Relaxed surfaces of In3Hf12Bi3Cs (C2/m)

Miller indices refer to the conventional cell with roughly a = 10.8 Å, b = 6.2 Å, c = 28.2 Å, beta = 93.7°. A slab's termination, or an adsorbate's site, needn't be the most stable one. Unless it was free, the lattice is the bulk crystal's, which may come from another functional.

A (001) slab (6 Bi, 2 Cs, 24 Hf and 6 In atoms), relaxed in r2SCAN+rVV10:
38
Lattice="6.2179 0 0 3.0973 5.3916 0 0 0 41.8568" pbc="T T F"
Cs 1.58 0.914 8.159
Bi 7.787 4.507 9.547
Bi 4.687 2.713 9.573
Bi 1.578 0.913 11.941
Hf 4.688 0.924 12.041
Hf 3.137 3.605 12.041
Hf 6.229 3.605 12.042
In 4.681 2.71 14.547
Hf 0.013 0.008 14.617
Hf 3.143 0.008 14.616
Hf 1.572 2.721 14.616
Hf 3.13 1.812 17.123
Hf 6.232 1.812 17.123
Hf 4.675 4.501 17.123
In 7.784 4.505 17.133
In 1.572 0.91 19.659
Hf 4.68 0.913 19.659
Hf 3.123 3.604 19.659
Hf 6.227 3.604 19.66
Hf 0.02 0.011 22.197
Hf 3.123 0.012 22.197
Hf 1.566 2.703 22.197
In 4.675 2.706 22.198
Hf 3.116 1.804 24.734
Hf 6.233 1.804 24.734
Hf 4.669 4.506 24.734
In 7.778 4.502 24.724
Hf 4.674 0.894 27.241
Hf 3.104 3.608 27.241
Hf 6.233 3.608 27.24
In 1.565 0.906 27.31
Hf 0.018 0.01 29.815
Hf 3.11 0.01 29.816
Hf 1.558 2.691 29.816
Bi 4.668 2.702 29.916
Bi 1.559 0.902 32.284
Bi 7.775 4.5 32.309
Cs 4.667 2.701 33.698

A (111) slab (12 Bi, 4 Cs, 48 Hf and 12 In atoms), relaxed in r2SCAN+rVV10:
76
Lattice="6.2179 0 0 1.5862 28.5713 0 0 0 26.5333" pbc="T T F"
Bi 3.11 8.825 7.941
Hf 6.218 8.897 8.388
Hf 1.535 6.283 8.689
Hf 4.675 6.288 8.696
Cs 3.202 12.769 8.705
In 6.21 3.666 8.783
Hf 3.101 3.678 8.952
Bi 1.595 16.807 9.055
Hf 1.542 1.039 9.254
Hf 4.657 1.039 9.253
In 4.684 26.945 9.37
Hf 1.575 26.959 9.553
Hf 3.121 24.306 9.828
Hf 6.246 24.307 9.83
In 1.575 21.615 9.95
Hf 4.683 21.672 10.135
Bi 4.695 16.393 10.176
Bi 6.245 11.015 10.373
Hf 3.137 19.02 10.398
Hf 6.247 19.013 10.391
Hf 1.582 8.391 10.883
Hf 4.625 8.409 10.885
In 3.103 5.781 11.245
Hf 6.212 5.752 11.207
Hf 1.567 3.093 11.498
Hf 4.633 3.092 11.498
Hf 3.098 0.45 11.791
In 6.207 0.447 11.814
Hf 3.113 26.345 12.077
Hf 6.253 26.345 12.078
Bi 3.092 10.652 12.199
Cs 1.61 14.573 12.214
Hf 1.573 23.704 12.373
In 4.682 23.704 12.401
Hf 3.15 21.04 12.684
Hf 6.209 21.036 12.682
Bi 1.575 18.259 12.987
Hf 4.684 18.288 12.997
Hf 3.097 7.914 13.536
Bi 6.206 7.942 13.546
Hf 4.631 5.161 13.849
Hf 1.571 5.166 13.851
In 3.099 2.498 14.133
Hf 6.208 2.498 14.161
Cs 6.171 11.628 14.319
Bi 4.689 15.549 14.334
Hf 3.114 28.427 14.456
Hf 6.254 28.427 14.456
In 1.573 25.754 14.719
Hf 4.683 25.751 14.742
Hf 3.148 23.109 15.036
Hf 6.214 23.108 15.035
Hf 1.569 20.45 15.326
In 4.677 20.42 15.288
Hf 3.156 17.792 15.648
Hf 6.199 17.81 15.65
Hf 1.534 7.188 16.142
Hf 4.643 7.181 16.135
Bi 1.536 15.186 16.16
Hf 3.097 4.529 16.398
Bi 3.086 9.808 16.357
In 6.206 4.586 16.583
Hf 1.535 1.894 16.704
Hf 4.66 1.895 16.705
Hf 1.574 27.813 16.98
In 4.683 27.827 17.163
Hf 3.124 25.162 17.28
Hf 6.239 25.162 17.279
Bi 6.186 9.394 17.479
Hf 4.679 22.523 17.582
Cs 4.579 13.432 17.829
Hf 3.106 19.913 17.837
Hf 6.246 19.918 17.845
In 1.571 22.535 17.751
Hf 1.563 17.304 18.145
Bi 4.671 17.376 18.592

A (20-1) slab (12 Bi, 4 Cs, 48 Hf and 12 In atoms), relaxed in r2SCAN+rVV10 with the first 34 atoms held:
76
Lattice="6.2296 0 0 -3.1148 28.1052 0 0 0 28.3289" pbc="T T F"
Hf -1.561 25.367 11.985
Hf 1.561 25.367 11.985
Hf 1.569 10.078 12.119
Hf 4.661 10.078 12.119
Bi 3.115 17.772 12.075
In 0 27.999 12.549
Hf 3.115 27.997 12.544
Bi 0 12.66 12.695
Hf 1.559 2.525 13.11
Hf 4.67 2.525 13.11
Bi 0 20.345 13.548
Hf 3.115 20.456 13.527
In 0 5.144 13.675
Hf 3.115 5.153 13.668
Cs 0 16.625 14.033
Hf -1.567 23.117 14.095
Hf 1.567 23.117 14.095
Hf 1.548 7.752 14.234
Hf 4.682 7.752 14.234
Cs 3.115 14.244 14.296
Hf 0 25.716 14.661
In 3.115 25.725 14.654
Hf 0 10.413 14.802
Bi 3.115 10.524 14.781
Hf 1.559 0.239 15.218
Hf 4.67 0.239 15.218
Bi 3.115 18.209 15.634
Hf 0 2.872 15.785
In 3.115 2.87 15.78
Hf -1.546 20.791 16.21
Hf 1.546 20.791 16.21
Hf 1.554 5.502 16.344
Hf 4.676 5.502 16.344
Bi 0 13.097 16.254
Bi 3.115 19.971 7.92
Hf 0 19.89 8.348
Cs 3.115 15.77 8.846
Hf -1.547 22.462 8.865
Hf 1.547 22.462 8.865
In 0 25.072 9.217
Hf 3.115 25.057 9.395
Hf -1.554 27.654 9.959
Hf 1.554 27.654 9.959
Bi 0 17.614 10.141
In 0 2.211 10.348
Hf 3.115 2.177 10.532
Hf -1.598 20.136 10.868
Hf 1.598 20.136 10.868
Hf 1.565 4.802 11.075
Hf 4.664 4.802 11.075
Bi 3.115 12.384 11.055
Hf 0 22.735 11.415
In 3.115 22.736 11.446
In 3.115 7.494 11.455
Hf 0 7.433 11.661
Hf 3.115 23.436 16.668
In 0 8.133 16.883
Hf 3.115 8.134 16.914
In 0 23.375 16.874
Bi 0 18.485 17.274
Hf -1.55 26.067 17.254
Hf 1.55 26.067 17.254
Hf 1.517 10.733 17.461
Hf 4.713 10.733 17.461
Hf 3.115 0.587 17.797
In 0 0.553 17.981
Bi 3.115 13.255 18.188
Hf 1.561 3.215 18.37
Hf 4.669 3.215 18.37
Hf 0 5.812 18.934
In 3.115 5.797 19.112
Hf 1.568 8.407 19.464
Hf 4.662 8.407 19.464
Cs 0 15.099 19.482
Hf 3.115 10.979 19.981
Bi 0 10.898 20.409

A (112) slab (18 Bi, 6 Cs, 72 Hf and 18 In atoms), relaxed in r2SCAN+rVV10 with the first 70 atoms held:
114
Lattice="6.2179 0 0 -1.511 30.2176 0 0 0 33.4253" pbc="T T F"
Hf 0.02 17.805 12.616
Hf 3.107 17.802 12.612
In 1.565 20.47 12.762
Hf 4.674 20.46 12.753
Hf 0.007 23.147 12.905
Hf 3.122 23.147 12.906
Hf 1.566 25.836 13.056
In 4.675 25.834 13.058
Bi 1.565 12.111 13.163
Hf 0.015 28.524 13.207
Hf 3.116 28.521 13.205
Hf -0.031 0.965 13.335
In 3.078 1.026 13.373
Hf 1.527 3.674 13.509
Hf 4.619 3.684 13.516
Bi -0.032 6.328 13.641
Bi 4.668 11.395 14.811
Hf 0.017 14.038 14.936
Hf 3.109 14.048 14.944
In 1.559 16.697 15.08
Hf 4.668 16.758 15.117
Hf 0.01 19.419 15.248
Hf 3.11 19.416 15.245
Bi 3.072 5.612 15.289
Hf 1.559 22.105 15.396
In 4.669 22.106 15.394
Hf 0.004 24.793 15.546
Hf 3.119 24.793 15.547
In 1.561 27.47 15.69
Hf 4.67 27.48 15.699
Hf 0.018 30.139 15.84
Hf 3.106 30.135 15.836
Cs 1.558 9.441 15.943
Bi -0.039 2.739 16.036
Hf 3.07 2.65 15.985
Bi 1.555 12.902 17.39
Hf 4.664 12.99 17.44
Cs -0.042 6.199 17.483
Hf -0.014 15.719 17.585
Hf 3.117 15.723 17.589
Hf 1.553 18.377 17.727
In 4.662 18.388 17.735
Hf 0.001 21.065 17.879
Hf 3.104 21.064 17.878
In 1.554 23.752 18.031
Hf 4.664 23.753 18.029
Bi 4.662 10.028 18.136
Hf -0.005 26.439 18.178
Hf 3.113 26.441 18.18
Hf 1.555 29.1 18.308
In 4.664 29.161 18.346
Hf 1.499 1.602 18.489
Hf 4.625 1.592 18.482
Bi 3.065 4.245 18.614
Bi 1.548 9.313 19.784
Hf -0.011 11.966 19.917
Hf 3.115 11.956 19.909
In 4.656 14.614 20.053
Hf 1.547 14.675 20.09
Hf -0.01 17.334 20.218
Hf 3.107 17.336 20.221
Bi -0.049 3.529 20.262
In 1.548 20.024 20.368
Hf 4.657 20.022 20.369
Hf -0.002 22.711 20.521
Hf 3.101 22.711 20.519
Hf 1.549 25.398 20.672
In 4.658 25.387 20.663
Hf -0.015 28.052 20.81
Hf 3.116 28.056 20.813
Bi 4.68 14.435 8.197
Bi 1.585 13.774 9.216
Hf 0.024 16.269 9.996
Hf 3.133 16.275 9.986
In 4.678 18.884 10.001
Hf 1.566 18.907 10.187
Hf 0.005 21.539 10.34
Hf 3.129 21.54 10.342
In 1.566 24.224 10.315
Hf 4.675 24.2 10.495
In 4.675 29.571 10.599
Bi 3.078 4.623 10.718
Hf 0.01 26.886 10.655
Hf 3.123 26.885 10.654
Cs 4.754 11.69 10.79
Hf 1.566 29.563 10.783
Hf 1.498 1.979 10.967
Hf 4.66 1.984 10.975
Hf -0.03 4.662 11.189
Cs 3.086 8.17 12.373
Bi 4.674 15.025 12.398
Hf 1.566 15.075 12.435
Bi 3.059 0.616 21.027
Hf 6.168 0.566 20.99
Cs 4.648 7.47 21.053
Hf 1.546 10.978 22.236
Hf 0.018 13.661 22.458
Hf 3.074 13.656 22.451
Cs 2.98 3.95 22.635
Hf 4.657 16.295 22.642
Bi 4.656 11.018 22.707
In 1.548 16.287 22.826
Hf -0.006 18.971 22.77
Hf 3.1 18.972 22.771
Hf 1.548 21.658 22.93
In 4.657 21.634 23.11
Hf 0 24.319 23.085
Hf 3.094 24.318 23.084
Hf 4.657 26.951 23.238
In 1.545 26.974 23.424
Hf -0.019 29.588 23.43
Hf 3.09 29.583 23.44
Bi -0.069 1.866 24.209
Bi 3.054 1.205 25.228

A (112) slab (18 Bi, 6 Cs, 72 Hf and 18 In atoms), relaxed in r2SCAN+rVV10:
114
Lattice="6.2179 0 0 -1.511 30.2176 0 0 0 29.9454" pbc="T T F"
Cs 0.408 10.591 7.896
Bi 1.553 17.299 8.015
Hf 4.66 17.238 8.226
Hf -0.024 20 8.416
Hf 3.134 20.001 8.416
In 4.669 22.649 8.396
Hf 1.559 22.636 8.583
Bi 4.661 14.31 8.745
Hf 0.013 25.308 8.773
Hf 3.117 25.307 8.772
In 1.571 27.969 8.785
Hf 4.679 27.934 8.979
Hf 1.52 0.359 9.13
Hf 4.656 0.361 9.129
In -0.01 3.059 9.077
Bi 3.209 8.158 9.306
Hf 3.084 2.933 9.355
Hf 4.62 5.55 9.429
Hf 1.585 5.567 9.458
Bi 1.558 13.602 10.291
Hf -0.025 16.214 10.597
Hf 3.131 16.209 10.594
Bi -0.001 7.811 10.697
Hf 1.555 18.932 10.809
In 4.663 18.87 10.787
Hf 0.017 21.571 10.989
Hf 3.101 21.572 10.989
In 1.564 24.247 11.175
Hf 4.673 24.267 11.164
Hf 0.002 26.911 11.367
Hf 3.136 26.911 11.367
Cs 4.655 11.554 11.518
Hf 1.576 29.635 11.56
In 4.684 29.586 11.56
Hf 1.531 2.029 11.729
Hf 4.656 2.033 11.726
Hf -0.012 4.83 11.891
Bi 3.098 4.811 11.933
Bi 4.66 14.997 13.021
Hf 1.55 15.064 13.078
Cs 3.095 8.295 13.224
Hf 0.01 17.813 13.266
Hf 3.095 17.812 13.265
In 1.557 20.489 13.446
Hf 4.666 20.485 13.481
Hf 0.004 23.166 13.663
Hf 3.119 23.166 13.663
Bi 1.547 12.094 13.791
In 4.675 25.849 13.821
Hf 1.566 25.849 13.859
Hf 0.026 28.529 14.043
Hf 3.117 28.529 14.043
Hf -0.022 0.962 14.236
In 3.089 1.044 14.228
Hf 1.528 3.693 14.386
Hf 4.653 3.702 14.386
Bi -0.015 6.334 14.553
Bi 4.651 11.388 15.392
Hf -0.016 14.021 15.559
Hf 3.108 14.029 15.56
In 1.548 16.678 15.717
Hf 4.658 16.761 15.709
Hf 0.009 19.411 15.903
Hf 3.099 19.411 15.902
Hf 1.559 22.091 16.086
In 4.668 22.091 16.124
Bi 3.09 5.629 16.154
Hf 0.007 24.774 16.283
Hf 3.122 24.774 16.283
In 1.569 27.451 16.5
Hf 4.678 27.456 16.464
Cs 1.541 9.427 16.722
Hf 0.031 30.128 16.68
Hf 3.116 30.127 16.679
Bi -0.023 2.726 16.924
Hf 3.086 2.659 16.868
Bi 1.539 12.911 18.012
Hf 4.648 12.893 18.055
Hf -0.019 15.69 18.219
Hf 3.106 15.693 18.217
Cs -0.018 6.168 18.428
Hf 1.55 18.306 18.386
In 4.66 18.354 18.386
Hf -0.01 21.029 18.579
Hf 3.124 21.029 18.578
In 1.562 23.693 18.77
Hf 4.671 23.673 18.781
Hf 0.025 26.368 18.957
Hf 3.108 26.369 18.956
Hf 1.571 29.008 19.136
Bi 4.637 9.911 19.248
In 4.681 29.071 19.158
Hf 4.661 1.508 19.349
Hf 1.506 1.514 19.352
Bi 3.079 4.12 19.654
Hf 0.016 12.173 20.517
Hf 3.051 12.156 20.487
Bi 1.428 9.565 20.639
Hf 1.553 14.79 20.59
Hf -0.019 17.361 20.816
Hf 3.117 17.364 20.815
In 4.647 14.663 20.869
Hf 4.665 20.006 20.966
Bi -0.025 3.412 21.2
In 1.554 19.972 21.161
Hf 0.009 22.633 21.174
Hf 3.113 22.632 21.173
Hf 1.567 25.304 21.363
In 4.675 25.291 21.55
Hf -0.008 27.939 21.53
Hf 3.149 27.94 21.529
Hf -0.024 0.485 21.719
Bi 3.084 0.424 21.93
Cs 4.229 7.132 22.05

A (221) slab (24 Bi, 8 Cs, 96 Hf and 24 In atoms), relaxed in r2SCAN+rVV10 with the first 86 atoms held:
152
Lattice="6.2179 0 0 0.0518 56.2041 0 0 0 31.0816" pbc="T T F"
Hf 3.101 0.8 12.581
In 6.209 0.799 12.583
Hf 3.125 28.902 12.584
Hf 6.24 28.903 12.585
Bi 3.157 44.235 12.758
Bi 4.675 39.039 12.976
Hf 1.593 54.372 13.149
Hf 4.708 54.373 13.15
In 1.571 26.271 13.151
Hf 4.68 26.27 13.153
Hf 3.094 8.358 13.538
Bi 6.202 8.456 13.563
Hf 6.234 36.446 13.552
Hf 3.108 36.458 13.557
Bi 4.686 16.042 13.654
Hf 3.131 23.641 13.723
Hf 6.231 23.638 13.722
Hf 6.26 51.741 13.716
In 3.151 51.754 13.721
Cs 6.199 12.177 14.04
Hf 1.553 5.688 14.122
Hf 4.64 5.683 14.12
Hf 4.675 33.788 14.104
In 1.567 33.857 14.124
Hf 1.571 21.041 14.304
In 4.679 20.972 14.284
Hf 1.606 49.145 14.288
Hf 4.693 49.141 14.285
Cs 0.047 42.652 14.368
In 3.095 3.075 14.686
Hf 6.204 3.088 14.692
Hf 3.116 31.188 14.685
Hf 6.233 31.19 14.686
Bi 1.561 38.787 14.754
Bi 0.044 46.373 14.845
Hf 3.138 18.371 14.851
Hf 6.23 18.383 14.856
Hf 3.153 46.471 14.87
Hf 1.538 0.456 15.258
Hf 4.653 0.457 15.259
Hf 1.566 28.559 15.254
In 4.675 28.558 15.256
Bi 1.571 15.79 15.432
Bi 3.089 10.593 15.65
Hf 3.122 25.927 15.824
Hf 6.224 25.926 15.822
Hf 3.146 54.029 15.827
In 6.255 54.03 15.825
Hf 1.522 8.012 16.23
Hf 4.648 8 16.226
Hf 1.559 36.116 16.211
Bi 4.668 36.215 16.237
Bi 3.151 43.801 16.327
In 1.565 23.308 16.395
Hf 4.674 23.295 16.39
Hf 1.596 51.4 16.397
Hf 4.696 51.397 16.395
Cs 4.665 39.935 16.714
Hf 3.089 5.342 16.778
In 6.199 5.411 16.798
Hf 3.106 33.442 16.794
Hf 6.236 33.446 16.796
Cs 4.679 14.206 17.042
Hf 0.02 20.7 16.962
Hf 3.107 20.695 16.959
In 3.145 48.731 16.958
Hf 6.254 48.8 16.977
Hf 1.529 2.742 17.358
Hf 4.647 2.745 17.36
Bi 6.192 10.341 17.428
In 1.561 30.834 17.36
Hf 4.67 30.846 17.366
Bi 4.676 17.927 17.519
Hf 1.567 18.025 17.544
Hf 1.604 46.13 17.525
Hf 4.696 46.141 17.529
In 3.089 0.112 17.93
Hf 6.198 0.113 17.928
Hf 3.119 28.215 17.933
Hf 6.222 28.214 17.932
Bi 6.255 43.548 18.106
Bi 1.554 38.352 18.323
Hf 1.559 25.583 18.501
In 4.669 25.584 18.499
Hf 1.587 53.685 18.498
Hf 4.69 53.684 18.496
Bi 3.104 8.624 7.831
Hf 6.212 8.8 8.335
Cs 3.155 12.303 8.277
Hf 1.533 6.236 8.882
Hf 4.672 6.242 8.888
In 6.209 3.657 9.239
Hf 3.1 3.684 9.412
Hf 1.542 1.099 9.985
Hf 4.659 1.098 9.984
Bi 0.017 11.144 10.045
In 3.152 54.668 10.382
Bi 1.568 36.639 10.635
Hf 6.261 54.701 10.575
Hf 1.584 8.598 10.844
Hf 4.613 8.614 10.845
Hf 4.678 36.783 11.056
Cs 1.681 40.619 11.079
Hf 1.595 52.092 11.116
Hf 4.717 52.095 11.122
Bi 0.255 44.542 11.15
Hf 6.209 6.023 11.446
In 3.1 6.026 11.469
Hf 6.208 34.135 11.547
In 0.051 49.421 11.505
Cs 1.634 15.061 11.628
Hf 3.151 34.142 11.557
Hf 3.174 49.493 11.695
In 4.679 31.506 11.897
Hf 1.564 3.39 12.001
Hf 4.633 3.389 12
Bi 3.093 10.972 11.99
Hf 1.57 31.532 12.09
Hf 4.748 46.85 12.228
Hf 1.612 46.904 12.226
Hf 3.097 35.685 18.855
Hf 6.18 35.737 18.855
Hf 3.142 51.055 18.992
Hf 0.032 23.004 19.087
Hf 3.094 23.002 19.086
Bi 1.568 15.408 19.231
In 6.251 51.08 19.184
Hf 1.539 33.095 19.387
Hf 1.561 48.445 19.525
Hf 4.721 48.452 19.535
In 1.564 20.375 19.615
Hf 4.672 20.386 19.636
In 4.661 33.167 19.576
Bi 4.462 38.048 19.925
Hf 3.117 30.496 19.965
Hf 6.213 30.493 19.96
Cs 3.031 41.97 20.012
Hf 6.252 45.803 20.026
Hf 0.038 17.819 20.213
Hf 3.094 17.822 20.215
Bi 3.143 45.948 20.446
Hf 4.669 27.885 20.508
In 1.56 27.921 20.699
Bi 4.669 15.253 20.944
Hf 3.117 25.286 21.099
Hf 6.222 25.287 21.101
Hf 1.562 22.702 21.688
In 4.671 22.718 21.844
Hf 3.128 20.121 22.207
Hf 6.214 20.119 22.204
Hf 4.674 17.547 22.762
Bi 1.563 17.605 23.137

A (110) slab (12 Bi, 4 Cs, 48 Hf and 12 In atoms), relaxed in r2SCAN+rVV10 with the first 38 atoms held:
76
Lattice="6.2179 0 0 -1.5344 27.8867 0 0 0 30.2188" pbc="T T F"
Hf 1.55 3.719 12.533
Hf 4.65 3.716 12.532
Bi 4.686 16.428 12.957
In 4.679 21.396 13.112
Hf 1.571 21.467 13.125
In -0.008 1.153 13.353
Hf 3.101 1.154 13.351
Hf 3.094 8.768 13.579
Bi -0.016 8.869 13.595
Cs -0.018 12.618 13.713
Hf 0.012 18.873 13.93
Hf 3.138 18.862 13.926
Hf 0.007 26.475 14.169
Hf 3.122 26.475 14.17
Hf 1.553 6.167 14.417
Hf 4.64 6.162 14.415
Bi 1.571 16.347 14.752
In 1.565 23.923 14.99
Hf 4.674 23.91 14.986
Hf -0.014 3.633 15.233
In 3.095 3.62 15.229
Bi 3.089 11.196 15.467
Hf 0.02 21.381 15.804
Hf 3.107 21.377 15.802
Hf 1.538 1.068 16.049
Hf 4.653 1.069 16.05
Hf 1.522 8.682 16.293
Hf 4.648 8.67 16.289
Cs 4.679 14.926 16.506
Bi 4.676 18.675 16.624
Hf 1.567 18.775 16.64
Hf 1.559 26.39 16.868
In 4.669 26.39 16.866
In -0.019 6.147 17.107
Hf 3.089 6.077 17.093
Bi -0.026 11.115 17.261
Hf 0.01 23.827 17.687
Hf 3.11 23.824 17.686
Bi 3.098 8.68 7.972
Hf -0.012 8.77 8.342
Hf 1.535 6.26 9.132
Hf 4.664 6.262 9.134
In -0.009 3.713 9.751
Hf 3.1 3.745 9.923
Bi -0.007 11.229 9.93
Hf 1.543 1.231 10.745
Hf 4.658 1.229 10.744
Hf 1.57 8.742 10.897
Hf 4.621 8.746 10.899
In 1.566 26.52 11.386
Hf 4.674 26.569 11.569
Hf -0.011 6.252 11.713
In 3.098 6.258 11.739
Bi 3.092 11.232 11.663
Hf 0.005 24.02 12.365
Hf 3.13 24.021 12.367
Hf 1.53 3.523 17.85
Hf 4.655 3.524 17.852
Bi 1.569 16.308 18.421
In 1.558 21.272 18.479
Hf 4.668 21.274 18.506
Hf -0.015 0.977 18.646
In 3.094 1.025 18.838
Cs 3.028 12.283 19.181
Hf 0.047 18.756 19.347
Hf 3.073 18.774 19.347
Hf -0.001 26.316 19.473
Hf 3.118 26.315 19.472
Hf 1.559 23.799 20.286
Bi 4.637 16.316 20.384
In 4.668 23.846 20.47
Hf -0.012 21.307 21.071
Hf 3.125 21.314 21.077
Hf 4.663 18.815 21.86
Cs 1.5 15.335 22.245
Bi 1.554 19.037 22.351

A (221) slab (24 Bi, 8 Cs, 96 Hf and 24 In atoms), relaxed in r2SCAN+rVV10 with the first 66 atoms held:
152
Lattice="6.2179 0 0 0.0518 56.2041 0 0 0 29.5315" pbc="T T F"
In 3.095 3.075 12.574
Hf 6.204 3.088 12.58
Hf 3.116 31.188 12.573
Hf 6.233 31.19 12.574
Bi 1.561 38.787 12.642
Hf 3.138 18.371 12.739
Hf 6.23 18.383 12.744
Bi 0.044 46.373 12.733
Hf 3.153 46.471 12.758
Hf 1.538 0.456 13.146
Hf 4.653 0.457 13.147
Hf 1.566 28.559 13.143
In 4.675 28.558 13.145
Bi 1.571 15.79 13.32
Bi 3.089 10.593 13.538
Hf 3.122 25.927 13.712
Hf 6.224 25.926 13.71
Hf 3.146 54.029 13.715
In 6.255 54.03 13.713
Hf 1.522 8.012 14.119
Hf 4.648 8 14.114
Hf 1.559 36.116 14.099
Bi 4.668 36.215 14.125
Bi 3.151 43.801 14.215
In 1.565 23.308 14.283
Hf 4.674 23.295 14.278
Hf 1.596 51.4 14.285
Hf 4.696 51.397 14.283
Cs 4.665 39.935 14.602
Hf 3.089 5.342 14.666
In 6.199 5.411 14.686
Hf 3.106 33.442 14.682
Hf 6.236 33.446 14.684
Hf 0.02 20.7 14.85
Hf 3.107 20.695 14.847
In 3.145 48.731 14.846
Cs 4.679 14.206 14.93
Hf 6.254 48.8 14.866
Hf 1.529 2.742 15.247
Hf 4.647 2.745 15.248
In 1.561 30.834 15.248
Bi 6.192 10.341 15.316
Hf 4.67 30.846 15.254
Bi 4.676 17.927 15.407
Hf 1.567 18.025 15.432
Hf 1.604 46.13 15.413
Hf 4.696 46.141 15.417
In 3.089 0.112 15.818
Hf 6.198 0.113 15.816
Hf 3.119 28.215 15.821
Hf 6.222 28.214 15.82
Bi 6.255 43.548 15.994
Bi 1.554 38.352 16.211
Hf 1.559 25.583 16.389
In 4.669 25.584 16.387
Hf 1.587 53.685 16.386
Hf 4.69 53.684 16.384
Hf 6.191 7.67 16.773
Bi 3.082 7.769 16.799
Hf 3.114 35.758 16.788
Hf 6.206 35.77 16.792
Bi 1.565 15.355 16.889
Hf 3.11 22.951 16.957
Hf 6.228 22.954 16.959
Hf 3.139 51.054 16.951
In 6.249 51.066 16.957
Bi 6.175 10.8 7.975
Bi 1.571 36.431 8.415
Hf 1.498 8.382 8.849
Hf 4.708 8.363 8.836
Cs 1.623 40.113 8.837
Hf 4.68 36.602 8.919
In 3.097 5.896 9.224
Bi 3.132 10.892 9.342
Hf 6.215 5.842 9.518
Hf 3.137 34.041 9.455
Hf 6.218 34.035 9.452
In 4.675 31.449 9.804
Hf 1.552 3.319 9.979
Hf 4.642 3.319 9.976
Hf 1.566 31.474 9.991
In 6.204 0.716 10.38
Hf 3.096 0.751 10.584
Hf 3.125 28.884 10.554
Hf 6.226 28.885 10.556
Bi 4.697 38.945 10.627
In 1.566 26.231 10.949
Hf 4.674 26.265 11.134
Hf 1.591 54.369 11.126
Hf 4.701 54.369 11.127
Hf 3.095 8.398 11.418
Hf 0.055 36.407 11.423
Hf 3.075 36.423 11.426
Bi 6.204 8.43 11.451
Cs 0.124 12.385 11.514
In 3.146 51.702 11.504
Bi 4.634 16.052 11.705
Hf 3.128 23.645 11.683
Hf 6.221 23.644 11.682
Hf 6.256 51.743 11.684
Hf 1.544 5.672 12.018
Hf 4.646 5.669 12.012
In 1.567 33.817 12.033
Hf 4.675 33.819 12.005
In 4.674 20.955 12.068
Cs 0.105 42.612 12.237
Hf 1.563 21.02 12.265
Hf 1.613 49.153 12.268
Hf 4.683 49.152 12.268
Hf 1.513 4.988 17.264
Hf 4.661 4.989 17.264
Cs 3.021 11.529 17.295
Hf 1.563 33.121 17.266
In 1.559 20.324 17.498
Hf 4.669 20.322 17.526
In 4.67 33.186 17.463
Hf 1.581 48.47 17.514
Hf 4.697 48.472 17.519
Hf 3.088 2.399 17.847
Hf 3.123 30.497 17.85
Hf 6.216 30.497 17.849
Bi 4.709 38.089 17.826
In 6.197 2.439 18.027
Cs 3.002 41.756 18.017
Hf 0.051 17.718 18.106
Hf 3.07 17.734 18.108
Bi 3.139 45.711 18.08
Hf 6.249 45.743 18.113
Hf 4.669 27.876 18.398
Hf 1.586 55.976 18.405
Hf 4.694 55.976 18.404
In 1.56 27.91 18.583
Bi 4.647 15.196 18.904
Hf 6.248 53.391 18.948
Hf 3.118 25.256 18.976
Hf 6.219 25.257 18.977
In 3.139 53.425 19.152
Hf 1.56 22.667 19.541
Hf 1.574 50.822 19.553
Hf 4.702 50.823 19.555
In 4.668 22.692 19.727
Hf 3.129 48.299 20.013
Hf 3.125 20.106 20.08
Hf 6.206 20.1 20.076
Bi 6.211 43.249 20.19
In 6.246 48.245 20.308
Hf 4.663 17.539 20.613
Cs 1.503 14.028 20.694
Hf 1.628 45.76 20.683
Hf 4.636 45.779 20.695
Bi 1.555 17.711 21.116
Bi 3.169 43.342 21.556

A (110) slab (12 Bi, 4 Cs, 48 Hf and 12 In atoms), relaxed in r2SCAN+rVV10:
76
Lattice="6.2179 0 0 -1.5344 27.8867 0 0 0 26.9242" pbc="T T F"
Hf 1.544 3.573 8.378
Hf 4.636 3.57 8.376
Bi 4.695 16.447 8.787
In 4.681 21.314 8.849
In -0.017 1.057 8.893
Bi -0.016 8.526 8.991
Cs 0.063 12.535 8.987
Hf 1.574 21.372 8.965
Hf 3.091 1.179 9.094
Hf 3.086 8.62 9.393
Hf 0.038 18.877 9.648
Hf 3.121 18.872 9.644
Hf 0.007 26.492 9.897
Hf 3.112 26.491 9.897
Hf 1.551 6.071 10.042
Hf 4.629 6.067 10.036
Bi 1.591 16.271 9.993
In 1.562 23.923 10.514
Hf 4.671 23.915 10.634
Hf -0.019 3.569 10.921
In 3.09 3.579 10.948
Bi 3.117 11.114 10.91
Hf 0.04 21.391 11.516
Hf 3.09 21.388 11.519
Hf 1.548 1.031 11.706
Hf 4.635 1.031 11.705
Hf 4.686 8.638 11.889
Hf 1.48 8.662 11.889
Cs 4.752 14.925 12.276
Bi 4.68 18.693 12.337
Hf 1.572 18.751 12.348
Hf 1.558 26.358 12.505
In 4.667 26.386 12.517
In -0.02 6.11 12.716
Hf 3.086 6.119 12.666
Bi -0.047 11.098 12.78
Hf -0.014 23.821 13.302
Hf 3.133 23.821 13.301
Hf 1.553 3.551 13.622
Hf 4.624 3.551 13.623
Bi 1.586 16.274 14.144
In 1.56 21.261 14.208
Hf 4.671 21.253 14.259
Hf -0.019 1.014 14.419
In 3.09 0.986 14.407
Hf -0.033 8.621 14.576
Bi 3.077 8.678 14.587
Cs 3.005 12.446 14.648
Hf 0.059 18.709 15.035
Hf 3.072 18.734 15.035
Hf -0.009 26.341 15.219
Hf 3.123 26.341 15.219
Hf 1.5 5.98 15.408
Hf 4.667 5.984 15.405
Bi 4.64 16.258 16.014
Hf 1.558 23.803 16.003
In 4.667 23.792 15.977
Hf 3.086 3.457 16.291
In -0.023 3.449 16.411
Bi -0.051 11.101 16.931
Hf -0.011 21.301 16.882
Hf 3.128 21.304 16.888
Hf 1.533 0.879 17.027
Hf 4.645 0.881 17.027
Hf 1.502 8.494 17.276
Hf 4.636 8.5 17.28
Hf 4.672 18.751 17.531
Hf 4.666 26.193 17.83
Cs 1.477 14.837 17.937
Bi 1.555 18.846 17.933
Hf -0.035 5.999 17.959
In 1.557 26.315 18.031
In 3.077 6.057 18.075
Bi 3.063 10.925 18.137
Hf -0.005 23.799 18.546
Hf 3.121 23.802 18.548
